Relaxed crystal structures

La5Te3 (P63/mcm), relaxed in r2SCAN+rVV10:
{"group": "P6_3/mcm", "cell": {"a": 9.541, "c": 6.52}, "sites": [["La", "4d", "1/3", "2/3", 0], ["La", "6g", 0.2605, 0, 0.25], ["Te", "6g", 0.6185, 0, 0.25]]}

Sr2La3Ge3 (P63/mcm), relaxed in r2SCAN+rVV10:
{"group": "P6_3/mcm", "cell": {"a": 9.109, "c": 6.913}, "sites": [["Sr", "4d", "1/3", "2/3", 0], ["La", "6g", 0.2671, 0, 0.25], ["Ge", "6g", 0.6236, 0, 0.25]]}

Ba2La3Ru3 (P63/mcm), relaxed in r2SCAN+rVV10:
{"group": "P6_3/mcm", "cell": {"a": 8.619, "c": 7.152}, "sites": [["Ba", "4d", "1/3", "2/3", 0], ["La", "6g", 0.247, 0, 0.25], ["Ru", "6g", 0.6777, 0, 0.25]]}

Ba2La3Pt3 (P63/mcm), relaxed in r2SCAN+rVV10:
{"group": "P6_3/mcm", "cell": {"a": 8.891, "c": 6.878}, "sites": [["Ba", "4d", "1/3", "2/3", 0], ["La", "6g", 0.2515, 0, 0.25], ["Pt", "6g", 0.6359, 0, 0.25]]}

K2La3Ge3 (P63/mcm), relaxed in r2SCAN+rVV10:
{"group": "P6_3/mcm", "cell": {"a": 9.504, "c": 6.312}, "sites": [["K", "4d", "1/3", "2/3", 0], ["La", "6g", 0.305, 0, 0.25], ["Ge", "6g", 0.6517, 0, 0.25]]}

K2La3As3 (P63/mcm), no spin, relaxed in r2SCAN+rVV10:
{"group": "P6_3/mcm", "cell": {"a": 9.27, "c": 6.359}, "sites": [["K", "4d", "1/3", "2/3", 0], ["La", "6g", 0.2695, 0, 0.25], ["As", "6g", 0.6398, 0, 0.25]]}

Ca2La3Si3 (P63/mcm), relaxed in r2SCAN+rVV10:
{"group": "P6_3/mcm", "cell": {"a": 8.924, "c": 6.633}, "sites": [["Ca", "4d", "1/3", "2/3", 0], ["La", "6g", 0.2716, 0, 0.25], ["Si", "6g", 0.6209, 0, 0.25]]}

Ca2La3Si3 (P63/mcm), relaxed in PBEsol:
{"group": "P6_3/mcm", "cell": {"a": 8.856, "c": 6.515}, "sites": [["Ca", "4d", "1/3", "2/3", 0], ["La", "6g", 0.2752, 0, 0.25], ["Si", "6g", 0.6229, 0, 0.25]]}

La3Mg2Si3 (P63/mcm), relaxed in r2SCAN+rVV10:
{"group": "P6_3/mcm", "cell": {"a": 8.744, "c": 6.296}, "sites": [["Mg", "4d", "1/3", "2/3", 0], ["La", "6g", 0.2942, 0, 0.25], ["Si", "6g", 0.6312, 0, 0.25]]}

La3Sb2Te3 (P63/mcm), relaxed in PBEsol:
{"group": "P6_3/mcm", "cell": {"a": 9.599, "c": 6.165}, "sites": [["Sb", "4d", "1/3", "2/3", 0], ["La", "6g", 0.6229, 0, 0.25], ["Te", "6g", 0.2724, 0, 0.25]]}

La3Pd3Pb2 (P63/mcm), relaxed in PBEsol:
{"group": "P6_3/mcm", "cell": {"a": 8.667, "c": 6.278}, "sites": [["Pb", "4d", "1/3", "2/3", 0], ["La", "6g", 0.7091, 0, 0.25], ["Pd", "6g", 0.376, 0, 0.25]]}

La3Sc2Sn3 (P63/mcm), relaxed in r2SCAN+rVV10:
{"group": "P6_3/mcm", "cell": {"a": 9.182, "c": 6.463}, "sites": [["Sc", "4d", "1/3", "2/3", 0], ["La", "6g", 0.2552, 0, 0.25], ["Sn", "6g", 0.6028, 0, 0.25]]}
